Relaxed structures: AuSb2 with Ni on 2 of 8 Au sites and Sn on 3 of 16 Sb sites

The cell and atoms relaxed within their starting symmetry. The learned potential PET-MAD chose the sites of any additives.

The crystal (Au6Ni2Sb13Sn3), relaxed in r2SCAN:
24
Lattice="9.3232 -0.0015 0.0006 4.6603 8.0778 0.0021 4.6616 2.6938 7.6114" pbc="T T T"
Ni 7.009 4.031 0.015
Au 13.973 8.077 0.017
Sb 9.207 2.752 0.469
Sb 8.08 5.973 1.355
Sn 11.648 8.04 1.438
Sb 3.458 2.005 1.536
Sb 5.873 3.4 2.248
Sb 11.664 5.373 2.385
Sb 5.889 7.491 2.447
Sb 9.43 2.636 3.327
Au 6.99 1.347 3.787
Ni 11.645 1.354 3.792
Au 4.672 5.389 3.825
Au 9.313 5.39 3.803
Sb 9.195 8.144 4.248
Sb 12.744 3.271 5.188
Sn 7 5.361 5.263
Sb 12.774 7.392 5.367
Sb 15.214 8.774 6.063
Sb 6.981 2.678 6.185
Sb 10.558 4.823 6.259
Sn 9.442 8.023 7.135
Au 9.331 2.7 7.604
Au 16.316 6.742 7.611
